Relaxed crystal structures

Rb2Sn(CO3)2 (R-3m), relaxed in r2SCAN:
{"group": "R-3m", "cell": {"a": 5.554, "c": 19.406}, "sites": [["Rb", "6c", 0, 0, 0.2067], ["Sn", "3a", 0, 0, 0], ["C", "6c", 0, 0, 0.4137], ["O", "18h", 0.1343, 0.8657, 0.5854]]}

Li2C2O4 (C2/m), relaxed in r2SCAN:
{"group": "C2/m", "cell": {"a": 10.095, "b": 3.287, "c": 5.798, "beta": 121.07}, "sites": [["Li", "4i", 0.1596, 0, 0.7361], ["C", "4i", 0.0754, 0, 0.142], ["O", "4i", 0.2011, 0, 0.1441], ["O", "4i", 0.0579, 0, 0.3389]]}

Li2C2O4 (P-1), relaxed in r2SCAN:
{"group": "P-1", "cell": {"a": 3.256, "b": 5.243, "c": 5.262, "alpha": 64.75, "beta": 83.8, "gamma": 74.14}, "sites": [["Li", "2i", 0.1965, 0.4127, 0.267], ["C", "2i", 0.1111, 0.9962, 0.8626], ["O", "2i", 0.184, 0.2287, 0.6849], ["O", "2i", 0.2043, 0.754, 0.8463]]}

ZnC2O4 (C2/m), relaxed in r2SCAN:
{"group": "C2/m", "cell": {"a": 8.758, "b": 3.32, "c": 6.109, "beta": 125.06}, "sites": [["Zn", "2d", 0, 0.5, 0.5], ["C", "4i", 0.0872, 0, 0.1493], ["O", "4i", 0.059, 0, 0.3313], ["O", "4i", 0.2401, 0, 0.1816]]}

Li2C2O4 (P-1), relaxed in r2SCAN:
{"group": "P-1", "cell": {"a": 3.257, "b": 5.882, "c": 5.622, "alpha": 55.53, "beta": 98.89, "gamma": 117.27}, "sites": [["Li", "2i", -0.1234, 0.6797, 0.5871], ["C", "2i", 0.0298, 0.1411, -0.0038], ["O", "2i", -0.0986, 0.0862, 0.2287], ["O", "2i", -0.1954, 0.6003, 0.2459]]}

Li2C2O4 (P1), relaxed in r2SCAN:
{"group": "P1", "cell": {"a": 5.1, "b": 5.237, "c": 3.323, "alpha": 84.97, "beta": 66.23, "gamma": 77.11}, "sites": [["Li", "1a", 0.48, 0.939, 0.129], ["Li", "1a", 0.2489, 0.4222, 0.6153], ["C", "1a", 0.891, 0.0637, 0.3613], ["C", "1a", 0.0133, 0.7912, 1.1339], ["O", "1a", 0.075, 0.1744, 0.3943], ["O", "1a", 0.6175, 0.1425, 0.4967], ["O", "1a", 0.8533, 0.6983, 1.011], ["O", "1a", 0.273, 0.6798, 1.0765]]}
